Relaxed point defects in BaZnBO3F (P-6)

Each is one defect in a periodic cell, named by the atoms that it adds and removes. Nearby atoms may have rearranged, and its site needn't be the most stable one. Unless it was free, the lattice is the bulk crystal's, which may come from another functional.

One interstitial Cu atom (B8Ba8CuF8O24Zn8), relaxed in r2SCAN with the lattice free:
57
Lattice="0 0 -8.6294 -5.023 -8.8187 0 -10.1152 0.0404 0" pbc="T T T"
O -13.363 -8.495 -6.654
O -13.272 -6.09 -6.715
O -5.793 -4.053 -6.647
O -10.874 -4.04 -6.621
B -5.043 -2.909 -6.552
O -10.677 -1.66 -6.575
O -5.651 -1.672 -6.6
O -8.304 -8.493 -6.518
B -12.679 -7.312 -6.451
O -8.17 -6.108 -6.468
Zn -5.067 -5.854 -6.492
Zn -10.091 -5.815 -6.457
B -10.094 -2.909 -6.524
Zn -7.586 -1.461 -6.53
Zn -2.472 -1.446 -6.534
B -7.553 -7.338 -6.411
O -8.732 -3.024 -6.377
O -3.676 -2.975 -6.38
O -11.268 -7.375 -6.244
O -6.189 -7.423 -6.249
Cu -12.023 -7.236 -4.329
F -10.029 -5.485 -4.329
F -4.949 -5.489 -4.329
Ba -7.505 -4.38 -4.329
Ba -2.504 -4.315 -4.329
F -7.404 -1.457 -4.329
F -2.338 -1.435 -4.329
Ba -4.832 -0.356 -4.329
Ba -9.992 -0.024 -4.329
O -11.268 -7.375 -2.415
O -6.189 -7.423 -2.41
O -8.732 -3.024 -2.282
O -3.676 -2.975 -2.279
B -12.679 -7.312 -2.208
B -7.553 -7.338 -2.248
O -8.17 -6.108 -2.191
Zn -5.067 -5.854 -2.167
Zn -10.091 -5.815 -2.202
O -8.304 -8.493 -2.141
B -10.094 -2.909 -2.135
B -5.043 -2.909 -2.107
O -10.677 -1.66 -2.084
O -5.651 -1.672 -2.059
Zn -7.586 -1.461 -2.129
Zn -2.472 -1.446 -2.125
O -13.363 -8.495 -2.005
O -5.793 -4.053 -2.012
O -10.874 -4.04 -2.038
O -13.272 -6.09 -1.943
Ba -10.115 -8.745 -0.015
Ba -5.057 -8.739 -0.015
F -5.447 -6.059 -0.015
F -10.193 -6.025 -0.015
Ba -7.648 -4.407 -0.015
Ba -2.554 -4.363 -0.015
F -7.715 -1.619 -0.015
F -2.664 -1.492 -0.015
